Relaxed crystal structures

Zn2Ge2SbP3 (C2), relaxed in HSE06:
{"group": "I2", "cell": {"a": 5.665, "b": 5.619, "c": 11.061, "beta": 89.24}, "sites": [["Zn", "4c", 0.2718, 0.768, 0.8652], ["Ge", "4c", 0.735, 0.231, 0.8704], ["Sb", "2a", 0, 0.5017, 0], ["P", "2b", 0, 0.4991, 0.5], ["P", "4c", 0.011, -0.0059, 0.25]]}

ZnGeAsP (P2), relaxed in HSE06:
{"group": "P2", "cell": {"a": 5.599, "b": 5.569, "c": 8.683, "beta": 108.62}, "sites": [["Zn", "1a", 0, 0.011, 0], ["Zn", "2e", 0.1872, 0.4958, 0.3389], ["Ge", "1c", 0.5, 0.4796, 0], ["Ge", "2e", 0.6596, -0.0088, 0.3296], ["P", "2e", 0.3397, 0.2468, 0.1692], ["P", "1d", 0.5, 0.759, 0.5], ["As", "2e", 0.8362, 0.7348, 0.1656], ["As", "1b", 0, 0.2401, 0.5]]}

ZnGeAsP (Pmc21), relaxed in HSE06:
{"group": "Pmc2_1", "cell": {"a": 3.902, "b": 6.836, "c": 6.43}, "sites": [["Zn", "2a", 0, 0.3153, 0], ["Ge", "2b", 0.5, 0.8459, 0.0099], ["As", "2a", 0, 0.3349, 0.3838], ["P", "2b", 0.5, 0.8386, 0.3757]]}
